Relaxed structures: KNaZn3O4

One point defect at a time was put into KNaZn3O4: O vacancy (next to 3 Zn); Na-on-Zn antisite (site 2 of 3). The perfect cell has 27 atoms. Its lattice was held, and the atoms relaxed.

KNaZn3O4 (Cm), relaxed in PBEsol:
{"group": "Cm", "cell": {"a": 11.794, "b": 3.357, "c": 8.339, "beta": 133.36}, "sites": [["K", "2a", 0, 0, 0.0014], ["Na", "2a", 0.3742, 0, 0.5431], ["O", "2a", 0.1226, 0.5, 0.8565], ["O", "2a", 0.2166, 0, 0.6242], ["O", "2a", 0.2263, 0.5, 0.3186], ["O", "2a", 0.4023, 0, 0.1894], ["Zn", "2a", 0.1328, 0.5, 0.4427], ["Zn", "2a", 0.1911, 0, 0.8268], ["Zn", "2a", 0.309, 0.5, 0.1891]]}

A neutral O vacancy (next to 3 Zn) in KNaZn3O4 (Cm), 27-atom cell, relaxed in r2SCAN:
26
Lattice="5.9002 -5.0482 0.0001 -5.9002 -5.0482 -0.0001 -0.167 5.0482 -6.0542" pbc="T T T"
K -0.184 1.683 -5.97
O -2.433 -3.365 -5.201
O 3.334 -1.801 -5.121
Zn -3.422 -1.661 -5.052
Zn 2.478 -0.022 -5.052
O -2.566 0.118 -5.121
Zn 2.38 -3.365 -4.365
O -4.926 -1.611 -3.863
O 0.975 -0.072 -3.863
Na 4.619 -1.601 -3.292
Na -1.281 -0.081 -3.292
Na -1.589 -3.365 -3.153
Zn -4.954 -3.365 -2.841
Zn 1.024 -4.969 -2.698
Zn 1.024 -1.762 -2.698
O 5.053 -3.365 -2.02
O -0.769 -5.009 -1.906
O -0.769 -1.721 -1.906
O -3.529 -3.365 -1.54
Zn 3.351 -3.365 -1.179
O 2.304 -5.088 -1.138
Zn -2.529 -4.971 -1.074
Zn -2.529 -1.76 -1.074
O 2.304 -1.643 -1.138
K 0.095 -6.745 -0.108
K -5.805 -5.034 -0.109

A neutral O vacancy (next to 3 Zn) in KNaZn3O4 (Cm), 27-atom cell, relaxed in PBEsol:
26
Lattice="5.8968 -5.0361 0.0023 -5.8968 -5.0361 -0.0023 -0.1691 5.0361 -6.0634" pbc="T T T"
K -0.186 1.679 -5.988
O -2.436 -3.357 -5.213
O 3.315 -1.8 -5.125
Zn -3.43 -1.659 -5.062
Zn 2.467 -0.02 -5.06
O -2.581 0.122 -5.128
Zn 2.365 -3.357 -4.358
O -4.933 -1.604 -3.873
O 0.964 -0.074 -3.871
Na 4.602 -1.596 -3.288
Na -1.295 -0.083 -3.291
Na -1.577 -3.357 -3.166
Zn -4.947 -3.357 -2.853
Zn 1.027 -4.958 -2.7
Zn 1.027 -1.757 -2.7
O 5.063 -3.357 -2.008
O -0.759 -4.997 -1.893
O -0.759 -1.718 -1.893
O -3.524 -3.357 -1.553
Zn 3.355 -3.357 -1.182
O 2.309 -5.077 -1.145
Zn -2.524 -4.955 -1.071
Zn -2.524 -1.76 -1.071
O 2.309 -1.638 -1.145
K 0.102 -6.731 -0.126
K -5.795 -5.02 -0.128

A neutral Na-on-Zn antisite (site 2 of 3) in KNaZn3O4 (Cm), 27-atom cell, spin-polarized, relaxed in r2SCAN:
27
Lattice="5.9002 -5.0482 0.0001 -5.9002 -5.0482 -0.0001 -0.167 5.0482 -6.0542" pbc="T T T"
K -0.139 -5.048 -5.984
K -0.133 -1.656 -6.047
K -0.133 1.656 -6.047
O -2.371 -3.349 -5.157
O 3.53 -1.699 -5.157
O -2.56 0 -5.128
Zn 2.47 -3.311 -4.99
Zn -3.43 -1.738 -4.99
Zn 2.527 0 -4.986
O 0.904 -3.154 -3.975
O -4.997 -1.895 -3.975
O 1.058 0 -3.754
Na -1.265 -3.372 -3.285
Na 4.635 -1.676 -3.285
Na -1.264 0 -3.33
Na 1.101 -5.048 -2.779
Zn -4.922 -3.364 -2.712
Zn 0.978 -1.685 -2.712
O -0.981 -5.048 -1.892
O 5.054 -3.375 -1.929
O -0.846 -1.673 -1.93
O -3.668 -3.331 -1.171
O 2.232 -1.718 -1.171
Zn -2.667 -5.048 -1.117
Zn 3.354 -3.383 -1.102
Zn -2.546 -1.666 -1.102
O 2.323 -5.048 -0.96

A neutral Na-on-Zn antisite (site 2 of 3) in KNaZn3O4 (Cm), 27-atom cell, spin-polarized, relaxed in PBEsol:
27
Lattice="5.8968 -5.0361 0.0023 -5.8968 -5.0361 -0.0023 -0.1691 5.0361 -6.0634" pbc="T T T"
K -0.144 -5.036 -6.004
O -2.366 -3.339 -5.166
O 3.53 -1.697 -5.163
O -2.584 0 -5.132
Zn 2.454 -3.295 -5.005
Zn -3.443 -1.741 -5.007
Zn 2.522 0 -4.997
O 0.891 -3.135 -3.987
O -5.006 -1.901 -3.99
O 1.063 0 -3.76
Na -1.282 -3.367 -3.271
Na 4.615 -1.67 -3.269
Na -1.272 0 -3.342
Na 1.102 -5.036 -2.783
Zn -4.916 -3.357 -2.717
Zn 0.981 -1.679 -2.715
O -0.962 -5.036 -1.872
O 5.063 -3.38 -1.92
O -0.833 -1.656 -1.922
O -3.663 -3.317 -1.178
O 2.233 -1.719 -1.176
Zn -2.649 -5.036 -1.115
Zn 3.362 -3.374 -1.101
Zn -2.535 -1.662 -1.103
O 2.327 -5.036 -0.959
K 0.032 -6.695 -0.011
K 0.032 -3.377 -0.011
